Relaxed structures from a DFT study of these cases:
- tetrakis(ethylmethylamido)hafnium adsorbed on β-Si3N4(0001) with 6.0 OH and 6.0 NH per nm²
- the reaction O-H* + Hf(NEtMe)4 → O-Hf(NEtMe)3* + HNEtMe (Hf(NEtMe)4 = tetrakis(ethylmethylamido)hafnium) on β-Si3N4(0001) with 6.0 OH and 6.0 NH per nm²

They can include metastable forms and reference structures, such as a clean host or a free molecule. Learned potentials proposed many of the starting structures, and made any amorphous part.

A slab (C12H68HfN64O9Si45), relaxed in r2SCAN+rVV10 with the first 60 atoms held:
199
Lattice="13.1581 0 0 -6.5791 11.3953 0 0 0 30" pbc="T T F"
H 10.907 0.976 6
H 6.859 1.361 6
H 1.971 1.461 6
H 4.328 4.775 6
H 0.28 5.159 6
H 8.55 5.26 6
H -2.251 8.573 6
H 6.859 8.958 6
H 1.971 9.058 6
H 4.546 1.866 6.36
H -0.657 2.727 6.36
H 9.268 3.005 6.359
H -2.033 5.664 6.36
H 5.922 6.525 6.36
H 2.69 6.803 6.359
H 4.546 9.463 6.36
H -0.657 10.323 6.36
H -3.89 10.602 6.359
N 8.772 0 7.197
Si 10.487 0.212 7.197
Si 7.731 1.378 7.197
Si 1.52 2.207 7.197
N -0.203 2.392 7.197
N 4.609 2.426 7.197
N 8.752 2.779 7.197
N 2.193 3.798 7.197
Si 3.908 4.011 7.197
Si 1.152 5.177 7.197
Si 8.099 6.006 7.197
N -1.97 6.225 7.197
N 6.376 6.19 7.197
N 2.173 6.577 7.197
N -4.386 7.597 7.197
Si -2.672 7.809 7.197
Si 7.731 8.975 7.197
Si 1.52 9.804 7.197
N -0.203 9.989 7.197
N 4.609 10.023 7.197
N -4.406 10.375 7.197
N 4.386 0 8.649
N 10.985 1.02 8.649
N 1.97 1.372 8.649
N 6.782 1.406 8.649
Si 5.059 1.591 8.649
Si -1.152 2.42 8.649
Si 9.251 3.586 8.649
N -2.193 3.798 8.649
N 4.406 4.818 8.649
N 0.203 5.205 8.649
N 8.549 5.171 8.649
Si -1.52 5.39 8.649
Si 5.427 6.218 8.649
Si 2.672 7.384 8.649
N 4.386 7.597 8.649
N -2.173 8.617 8.649
N 1.97 8.969 8.649
N 6.782 9.003 8.649
Si 5.059 9.188 8.649
Si -1.152 10.017 8.649
Si -3.908 11.183 8.649
N 8.772 0 10.118
Si 10.492 0.199 10.099
Si 7.74 1.391 10.099
Si 1.504 2.21 10.097
N -0.222 2.397 10.1
N 4.614 2.408 10.1
N 8.765 2.792 10.101
N 2.192 3.798 10.118
Si 3.913 3.996 10.096
Si 1.161 5.189 10.099
Si 8.084 6.008 10.099
N -1.965 6.207 10.101
N 6.358 6.196 10.099
N 2.186 6.59 10.101
N -4.386 7.597 10.118
Si -2.666 7.795 10.099
Si 7.74 8.988 10.098
Si 1.505 9.806 10.097
N -0.221 9.994 10.1
N 4.613 10.005 10.1
N -4.392 10.388 10.099
N 1.945 1.375 11.546
N 4.414 4.794 11.543
N -2.165 8.593 11.55
N 1.944 8.974 11.548
N 6.799 9.027 11.548
N 10.995 0.995 11.55
N 6.8 1.427 11.55
Si 5.08 1.589 11.564
Si -1.165 2.405 11.565
Si 9.243 3.605 11.566
N 0.22 5.224 11.551
N 8.524 5.176 11.55
Si -1.5 5.386 11.566
Si 5.414 6.204 11.563
Si 2.663 7.403 11.567
Si 5.078 9.184 11.565
Si -1.164 10.001 11.565
Si -3.911 11.202 11.561
N 4.388 0.001 11.663
N -2.193 3.798 11.667
N 4.385 7.597 11.664
Si 10.469 0.223 13.017
Si 7.728 1.36 13.018
Si 1.539 2.213 13.014
N -0.165 2.411 12.97
N 4.575 2.451 12.968
N 8.748 2.738 12.972
Si 3.889 4.022 13.009
Si 1.152 5.156 13.018
Si 8.117 6.018 13.017
N -2.005 6.248 12.971
N 6.415 6.218 12.966
N 2.173 6.534 12.973
Si -2.688 7.821 13.017
Si 7.734 8.959 13.012
Si 1.536 9.818 13.012
N -0.166 10.008 12.968
N 4.568 10.041 12.972
N -4.398 10.333 12.966
N 8.772 0.003 13.139
N 2.193 3.795 13.14
N -4.385 7.599 13.14
H 4.122 1.831 13.64
H 9.513 2.655 13.642
H -0.471 3.12 13.637
H -2.458 5.629 13.642
H 2.942 6.447 13.64
H 6.104 6.923 13.635
H 4.105 9.419 13.636
H -3.631 10.243 13.631
H -0.482 10.703 13.645
H 1.868 0.432 14.245
H 6.021 9.554 14.242
O 10.921 1.089 14.325
O 6.758 1.309 14.332
O 2.064 1.38 14.314
H 11.841 1.39 14.265
H 6.046 1.966 14.299
H 8.427 4.254 14.283
O 4.331 4.909 14.3
O 0.177 5.104 14.327
H 5.253 5.208 14.252
O 8.638 5.199 14.329
H -0.536 5.76 14.284
H 1.863 8.054 14.268
O -2.248 8.685 14.331
O 6.759 8.928 14.318
H -1.317 8.95 14.312
O 2.069 9.001 14.318
H 4.78 7.347 15.269
H 4.065 2.868 15.934
H 1.728 3.324 16.139
H 3.206 7.207 16.059
H 0.503 7.284 16.08
C 4.225 7.608 16.187
H 4.121 8.702 16.211
H 5.792 4.59 16.518
H -0.129 8.895 16.496
H 6.791 6.999 16.607
H 6.393 2.944 16.804
C 0.137 7.913 16.896
H 6.243 9.429 16.89
C 4.25 3.141 16.986
C 5.661 3.689 17.122
C 1.904 3.507 17.208
H -0.771 7.453 17.289
N 3.227 4.06 17.438
N 4.837 7.049 17.37
C 6.249 7.342 17.506
H 2.066 8.596 17.545
H 4.171 2.196 17.553
H 1.127 4.19 17.555
H 1.773 2.545 17.728
C 6.569 8.817 17.731
H 7.647 8.958 17.836
C 1.217 8.053 17.97
H 5.891 3.95 18.16
H 6.634 6.754 18.345
Hf 3.498 5.865 18.356
N 1.683 6.789 18.506
H 6.082 9.188 18.634
H 0.828 8.684 18.786
H -0.193 5.842 18.893
C 0.726 6.163 19.402
H 4.278 3.272 19.844
H 1.161 5.268 19.862
H 4.755 8.026 20.065
N 4.208 5.342 20.207
H 0.434 6.84 20.219
C 4.468 3.984 20.648
H 3.083 7.847 20.616
C 4.129 7.717 20.907
H 5.511 3.858 20.98
C 4.415 6.277 21.299
H 3.827 3.707 21.498
H 5.455 6.199 21.66
H 4.335 8.391 21.739
H 3.78 6 22.157

A slab (C9H59HfN63O9Si45), relaxed in r2SCAN+rVV10 with the first 60 atoms held:
186
Lattice="13.1581 0 0 -6.5791 11.3953 0 0 0 30" pbc="T T F"
H 10.907 0.976 6
H 6.859 1.361 6
H 1.971 1.461 6
H 4.328 4.775 6
H 0.28 5.159 6
H 8.55 5.26 6
H -2.251 8.573 6
H 6.859 8.958 6
H 1.971 9.058 6
H 4.546 1.866 6.36
H -0.657 2.727 6.36
H 9.268 3.005 6.359
H -2.033 5.664 6.36
H 5.922 6.525 6.36
H 2.69 6.803 6.359
H 4.546 9.463 6.36
H -0.657 10.323 6.36
H -3.89 10.602 6.359
N 8.772 0 7.197
Si 10.487 0.212 7.197
Si 7.731 1.378 7.197
Si 1.52 2.207 7.197
N -0.203 2.392 7.197
N 4.609 2.426 7.197
N 8.752 2.779 7.197
N 2.193 3.798 7.197
Si 3.908 4.011 7.197
Si 1.152 5.177 7.197
Si 8.099 6.006 7.197
N -1.97 6.225 7.197
N 6.376 6.19 7.197
N 2.173 6.577 7.197
N -4.386 7.597 7.197
Si -2.672 7.809 7.197
Si 7.731 8.975 7.197
Si 1.52 9.804 7.197
N -0.203 9.989 7.197
N 4.609 10.023 7.197
N -4.406 10.375 7.197
N 4.386 0 8.649
N 10.985 1.02 8.649
N 1.97 1.372 8.649
N 6.782 1.406 8.649
Si 5.059 1.591 8.649
Si -1.152 2.42 8.649
Si 9.251 3.586 8.649
N -2.193 3.798 8.649
N 4.406 4.818 8.649
N 0.203 5.205 8.649
N 8.549 5.171 8.649
Si -1.52 5.39 8.649
Si 5.427 6.218 8.649
Si 2.672 7.384 8.649
N 4.386 7.597 8.649
N -2.173 8.617 8.649
N 1.97 8.969 8.649
N 6.782 9.003 8.649
Si 5.059 9.188 8.649
Si -1.152 10.017 8.649
Si -3.908 11.183 8.649
N 8.773 0.003 10.12
Si 10.493 0.2 10.099
Si 7.739 1.392 10.099
Si 1.505 2.208 10.098
N -0.22 2.4 10.098
N 4.613 2.405 10.102
N 8.769 2.789 10.097
N 2.193 3.798 10.122
Si 3.914 3.993 10.098
Si 1.161 5.19 10.098
Si 8.082 6.007 10.096
N -1.965 6.211 10.101
N 6.356 6.193 10.101
N 2.187 6.59 10.101
N 8.768 7.596 10.116
Si -2.67 7.799 10.104
Si 7.738 8.987 10.097
Si 1.507 9.807 10.097
N -0.219 9.989 10.102
N 4.615 10.007 10.099
N -4.396 10.388 10.098
N 11.002 0.996 11.549
N 0.221 5.23 11.55
N 8.518 5.168 11.543
N 1.975 8.986 11.542
N 6.797 9.025 11.548
N 1.94 1.373 11.55
N 6.801 1.433 11.551
Si 5.08 1.577 11.565
Si -1.164 2.411 11.56
Si 9.25 3.602 11.557
N 4.415 4.788 11.552
Si -1.501 5.397 11.568
Si 5.413 6.2 11.563
Si 2.666 7.407 11.562
N -2.185 8.598 11.556
Si 5.077 9.183 11.562
Si -1.161 9.991 11.571
Si -3.911 11.198 11.559
N -2.19 3.806 11.661
N 4.388 7.594 11.666
N -2.194 11.389 11.658
N -0.139 9.991 12.933
Si 10.479 0.225 13.018
Si 7.732 1.354 13.02
Si 1.533 2.216 13.015
N -0.169 2.427 12.967
N 4.561 2.435 12.97
N 8.775 2.725 12.959
Si 3.89 4.014 13.017
Si 1.151 5.158 13.014
Si 8.113 6.009 13.006
N 6.407 6.211 12.972
N -2.009 6.252 12.978
N 2.177 6.535 12.972
Si -2.681 7.837 13.04
Si 7.732 8.95 13.011
Si 1.542 9.82 13.01
N 4.575 10.041 12.973
N -4.399 10.329 12.971
N 8.764 7.587 13.135
N 8.784 0.004 13.154
N 2.192 3.797 13.152
H 4.1 1.809 13.631
H 9.551 2.624 13.613
H -0.472 3.147 13.623
H -2.477 5.622 13.631
H 2.952 6.437 13.628
H 6.109 6.937 13.623
H 4.09 9.422 13.623
H -3.607 10.21 13.604
H -0.606 10.247 13.796
H 1.877 0.414 14.186
H 11.862 1.41 14.225
H 6.029 2.013 14.197
H 8.469 4.201 14.178
H 5.268 5.202 14.224
H 1.878 8.04 14.224
H 6.008 9.557 14.207
O 10.95 1.091 14.321
O 2.039 1.367 14.315
O 6.77 1.398 14.333
O 4.355 4.881 14.321
O 0.165 5.106 14.316
O 8.631 5.154 14.301
H -0.548 5.765 14.267
O -2.247 8.703 14.321
O 6.744 8.928 14.315
O 2.077 8.988 14.315
H 4.78 0.868 15.767
H -3.119 11.121 16.039
H 0.883 6.639 16.094
H -3.811 6.731 16.098
H 0.513 8.354 16.141
H 7.727 7.403 16.157
Hf -2.086 8.718 16.334
C 4.374 0.147 16.486
H 6.951 0.414 16.625
C 8.653 7.297 16.736
C 0.427 7.42 16.721
N -1.241 10.491 16.785
N -0.99 7.131 16.923
H -0.743 5.038 16.977
N -3.946 8.595 17.085
H 7.378 9.598 17.136
H 0.775 10.204 17.205
C 0.03 10.999 17.281
H 4.044 0.701 17.374
H -2.314 5.635 17.547
C -1.243 5.842 17.534
H 8.454 6.666 17.61
H 2.252 7.897 17.774
C -4.883 9.472 17.762
H -4.422 10.458 17.861
C 1.235 7.572 18.005
H 1.303 6.627 18.544
H -0.889 5.797 18.571
C 6.549 0.095 18.724
H 0.776 8.311 18.665
H 5.839 0.916 18.841
H 7.528 0.46 19.042
H 7.327 8.029 19.09
C 7.861 8.979 19.144
H -0.331 10.683 19.394
H 7.197 9.703 19.621
H -4.421 8.841 19.781

A slab (C9H59HfN63O9Si45), relaxed in r2SCAN+rVV10 with the first 60 atoms held:
186
Lattice="13.1581 0 0 -6.5791 11.3953 0 0 0 30" pbc="T T F"
H 10.907 0.976 6
H 6.859 1.361 6
H 1.971 1.461 6
H 4.328 4.775 6
H 0.28 5.159 6
H 8.55 5.26 6
H -2.251 8.573 6
H 6.859 8.958 6
H 1.971 9.058 6
H 4.546 1.866 6.36
H -0.657 2.727 6.36
H 9.268 3.005 6.359
H -2.033 5.664 6.36
H 5.922 6.525 6.36
H 2.69 6.803 6.359
H 4.546 9.463 6.36
H -0.657 10.323 6.36
H -3.89 10.602 6.359
N 8.772 0 7.197
Si 10.487 0.212 7.197
Si 7.731 1.378 7.197
Si 1.52 2.207 7.197
N -0.203 2.392 7.197
N 4.609 2.426 7.197
N 8.752 2.779 7.197
N 2.193 3.798 7.197
Si 3.908 4.011 7.197
Si 1.152 5.177 7.197
Si 8.099 6.006 7.197
N -1.97 6.225 7.197
N 6.376 6.19 7.197
N 2.173 6.577 7.197
N -4.386 7.597 7.197
Si -2.672 7.809 7.197
Si 7.731 8.975 7.197
Si 1.52 9.804 7.197
N -0.203 9.989 7.197
N 4.609 10.023 7.197
N -4.406 10.375 7.197
N 4.386 0 8.649
N 10.985 1.02 8.649
N 1.97 1.372 8.649
N 6.782 1.406 8.649
Si 5.059 1.591 8.649
Si -1.152 2.42 8.649
Si 9.251 3.586 8.649
N -2.193 3.798 8.649
N 4.406 4.818 8.649
N 0.203 5.205 8.649
N 8.549 5.171 8.649
Si -1.52 5.39 8.649
Si 5.427 6.218 8.649
Si 2.672 7.384 8.649
N 4.386 7.597 8.649
N -2.173 8.617 8.649
N 1.97 8.969 8.649
N 6.782 9.003 8.649
Si 5.059 9.188 8.649
Si -1.152 10.017 8.649
Si -3.908 11.183 8.649
N 8.773 0.003 10.12
Si 10.493 0.2 10.099
Si 7.739 1.391 10.099
Si 1.505 2.209 10.098
N -0.22 2.4 10.098
N 4.614 2.406 10.102
N 8.769 2.789 10.096
N 2.193 3.798 10.121
Si 3.914 3.994 10.098
Si 1.161 5.19 10.098
Si 8.083 6.007 10.096
N -1.965 6.211 10.101
N 6.357 6.193 10.1
N 2.187 6.59 10.101
N 8.768 7.596 10.116
Si -2.67 7.799 10.103
Si 7.738 8.987 10.097
Si 1.507 9.808 10.097
N -0.219 9.99 10.102
N 4.616 10.007 10.099
N -4.397 10.388 10.098
N 11.001 0.997 11.549
N 1.941 1.373 11.55
N 0.22 5.229 11.549
N 8.519 5.168 11.543
N 1.976 8.987 11.542
N 6.797 9.024 11.548
N 6.801 1.43 11.551
Si 5.081 1.578 11.566
Si -1.164 2.411 11.56
Si 9.248 3.601 11.558
N 4.414 4.79 11.551
Si -1.502 5.396 11.568
Si 5.413 6.2 11.563
Si 2.667 7.407 11.562
N -2.186 8.599 11.555
Si 5.077 9.184 11.562
Si -1.16 9.992 11.572
Si -3.911 11.198 11.56
N -2.191 3.805 11.662
N 4.388 7.594 11.667
N -2.194 11.39 11.66
N -0.138 9.99 12.932
Si 10.479 0.226 13.018
Si 7.731 1.351 13.021
Si 1.535 2.217 13.014
N -0.168 2.427 12.967
N 4.569 2.441 12.971
N 8.767 2.727 12.96
Si 3.891 4.016 13.017
Si 1.151 5.158 13.013
Si 8.114 6.009 13.006
N 6.408 6.206 12.972
N -2.009 6.251 12.977
N 2.175 6.536 12.971
Si -2.681 7.836 13.039
Si 7.732 8.949 13.011
Si 1.543 9.82 13.01
N 4.576 10.042 12.973
N -4.401 10.329 12.971
N 8.764 7.586 13.134
N 8.785 0.003 13.154
N 2.193 3.797 13.151
H 4.113 1.816 13.635
H 9.543 2.628 13.615
H -0.47 3.147 13.623
H -2.473 5.622 13.632
H 2.949 6.44 13.628
H 6.11 6.932 13.624
H 4.091 9.423 13.624
H -3.61 10.21 13.605
H -0.606 10.238 13.798
H 1.873 0.416 14.187
H 11.862 1.411 14.228
H 6.042 2.019 14.213
H 8.465 4.204 14.185
H 5.267 5.202 14.229
H 1.875 8.041 14.228
H 6.008 9.556 14.208
O 10.949 1.092 14.321
O 2.039 1.368 14.315
O 6.774 1.392 14.338
O 4.353 4.884 14.322
O 0.166 5.106 14.316
O 8.633 5.157 14.303
H -0.545 5.768 14.269
O -2.246 8.702 14.319
O 6.744 8.926 14.315
O 2.077 8.988 14.316
H 4.787 0.843 15.712
H -3.119 11.098 15.966
H -3.862 6.717 16.126
H 0.888 6.65 16.105
H 7.687 7.415 16.195
H 0.516 8.365 16.181
Hf -2.095 8.709 16.333
C 4.359 0.136 16.432
H 6.925 0.422 16.704
C 0.426 7.42 16.742
C 8.62 7.305 16.763
N -1.266 10.488 16.784
H -0.759 5.03 16.935
N -0.993 7.126 16.926
N -3.957 8.6 17.082
H 7.376 9.617 17.163
H 3.999 0.707 17.297
H 0.728 10.212 17.301
C -0.024 11.003 17.34
H -2.325 5.625 17.519
C -1.253 5.826 17.51
H 8.422 6.693 17.652
H 2.244 7.872 17.823
C -4.868 9.499 17.765
H -4.398 10.484 17.828
C 1.223 7.549 18.036
H -0.898 5.756 18.545
H 1.28 6.595 18.561
H 0.761 8.279 18.704
C 6.413 0.093 18.779
H 5.702 0.917 18.857
H 7.373 0.449 19.16
H 7.358 8.103 19.155
C 7.915 9.041 19.172
H -0.514 10.678 19.424
H 7.287 9.789 19.659
H -4.345 8.896 19.777

A slab (C12H68HfN64O9Si45), relaxed in r2SCAN+rVV10 with the first 60 atoms held:
199
Lattice="13.1581 0 0 -6.5791 11.3953 0 0 0 30" pbc="T T F"
H 10.907 0.976 6
H 6.859 1.361 6
H 1.971 1.461 6
H 4.328 4.775 6
H 0.28 5.159 6
H 8.55 5.26 6
H -2.251 8.573 6
H 6.859 8.958 6
H 1.971 9.058 6
H 4.546 1.866 6.36
H -0.657 2.727 6.36
H 9.269 3.005 6.359
H -2.033 5.664 6.36
H 5.922 6.525 6.36
H 2.689 6.803 6.359
H 4.546 9.463 6.36
H -0.657 10.323 6.36
H -3.89 10.602 6.359
N 8.772 0 7.197
Si 10.487 0.212 7.197
Si 7.731 1.379 7.197
Si 1.52 2.207 7.197
N -0.203 2.392 7.197
N 4.609 2.426 7.197
N 8.752 2.779 7.197
N 2.193 3.798 7.197
Si 3.908 4.011 7.197
Si 1.152 5.177 7.197
Si 8.099 6.006 7.197
N -1.97 6.225 7.197
N 6.376 6.191 7.197
N 2.173 6.577 7.197
N -4.386 7.597 7.197
Si -2.672 7.809 7.197
Si 7.731 8.975 7.197
Si 1.52 9.804 7.197
N -0.203 9.989 7.197
N 4.609 10.023 7.197
N -4.406 10.375 7.197
N 4.386 0 8.649
N 10.985 1.02 8.649
N 1.97 1.372 8.649
N 6.783 1.406 8.649
Si 5.059 1.591 8.649
Si -1.152 2.42 8.649
Si 9.251 3.586 8.649
N -2.193 3.799 8.649
N 4.406 4.818 8.649
N 0.203 5.205 8.649
N 8.549 5.171 8.649
Si -1.52 5.389 8.649
Si 5.427 6.218 8.649
Si 2.672 7.384 8.649
N 4.386 7.597 8.649
N -2.173 8.617 8.649
N 1.97 8.969 8.649
N 6.782 9.003 8.649
Si 5.059 9.188 8.649
Si -1.152 10.017 8.649
Si -3.908 11.183 8.649
Si 10.488 0.201 10.104
Si 7.739 1.39 10.098
Si 1.51 2.209 10.103
N -0.212 2.403 10.092
N 4.616 2.408 10.101
N 8.749 2.796 10.095
N 2.196 3.8 10.129
Si 3.916 3.997 10.098
Si 1.16 5.189 10.1
Si 8.082 6.008 10.099
N -1.964 6.21 10.095
N 6.356 6.198 10.101
N 2.188 6.587 10.098
N -4.388 7.6 10.127
Si -2.665 7.794 10.096
Si 7.738 8.992 10.101
Si 1.507 9.806 10.096
N -0.221 9.989 10.099
N 4.612 10.005 10.099
N -4.391 10.394 10.107
N 2.187 11.394 10.111
N 10.977 0.999 11.538
Si -1.181 2.401 11.542
Si -1.508 5.365 11.549
N 1.945 8.97 11.546
N 1.977 1.395 11.569
N 6.803 1.432 11.556
Si 5.085 1.584 11.561
Si 9.236 3.603 11.558
N 10.947 3.796 11.607
N 4.419 4.789 11.555
N 0.215 5.223 11.551
N 8.509 5.177 11.556
Si 5.412 6.21 11.563
Si 2.669 7.401 11.558
N -2.161 8.587 11.552
N 6.803 9.042 11.558
Si 5.073 9.202 11.572
Si -1.156 9.996 11.562
Si -3.903 11.213 11.563
N 4.389 7.604 11.664
N -2.183 11.39 11.666
N -0.195 2.43 12.92
Si 7.753 1.361 13.018
Si 1.464 2.235 13.015
N 4.554 2.433 12.969
N 8.776 2.742 12.982
Si 3.88 4.012 13.016
Si 1.129 5.156 13.028
Si 8.114 6.024 13.021
N -2.034 6.208 12.955
N 6.41 6.239 12.974
N 2.192 6.512 12.953
Si -2.676 7.795 13.01
Si 7.734 8.976 13.024
Si 1.555 9.827 13.009
N -0.159 10.013 12.971
N 4.572 10.052 12.986
N -4.389 10.362 12.995
N 8.784 0.002 13.137
Si 10.513 0.28 13.078
N 2.179 3.791 13.187
N -4.381 7.613 13.17
H 4.123 1.799 13.637
H 9.593 2.566 13.584
H -2.505 5.582 13.608
H 2.959 6.427 13.618
H 6.107 6.97 13.619
H 4.056 9.431 13.61
H -3.59 10.227 13.616
H -0.454 10.747 13.617
H -0.805 2.116 13.696
H 1.818 0.391 14.149
H 5.301 5.214 14.149
H -1.234 8.975 14.136
H 5.961 9.556 14.126
H 6.035 1.983 14.216
H 8.51 4.213 14.168
H -0.599 5.809 14.184
H 1.875 8.021 14.201
O 10.992 1.191 14.271
O 6.754 1.337 14.317
O 4.399 4.875 14.302
O 0.177 5.244 14.347
O 8.627 5.173 14.316
O -2.132 8.626 14.302
O 2.063 8.969 14.309
O 6.729 8.973 14.31
O 1.821 1.351 14.39
H -2.246 11.053 14.982
H 12.224 1.077 15.446
H -3.96 9.208 15.636
H -0.095 3.306 15.869
H 1.732 4.435 15.851
H 4.39 1.074 16.031
H 4.686 10.31 15.982
C -2.375 11.391 16.022
H 11.362 3.023 16.216
N -0.579 1.297 16.405
H 3.326 4.86 16.412
C -0.781 2.76 16.525
N -3.704 11.101 16.529
C -4.031 9.683 16.619
H -1.575 10.923 16.608
C 2.378 4.411 16.727
Hf 1.646 1.269 16.899
H -5.085 9.592 16.904
C 5.027 10.499 17
H 10.615 1.002 17.074
N 2.621 3.023 17.099
H 6.018 10.057 17.12
H -2.135 8.836 17.247
C 11.608 0.59 17.281
H 4.71 3.202 17.412
H 1.677 6.309 17.476
H -0.627 3.074 17.56
C -3.168 8.891 17.593
H -3.538 7.866 17.667
H 4.346 9.987 17.681
C 1.751 5.274 17.82
C 3.803 2.873 17.939
H 0.741 4.939 18.068
H 3.948 1.828 18.234
H 11.872 0.805 18.318
H -3.178 9.34 18.587
H 2.345 5.271 18.736
H -5.419 10.327 18.778
N 1.207 1.012 18.877
H 3.722 3.448 18.871
H 1.049 3.062 19.292
C -5.51 11.114 19.529
C 0.939 2.103 19.797
H 6.635 11.012 19.957
H -0.084 2.046 20.204
H -3.472 11.016 20.247
C -4.482 10.85 20.628
H 1.624 2.108 20.654
H -4.555 9.817 20.974
H 1.949 0.103 21.492
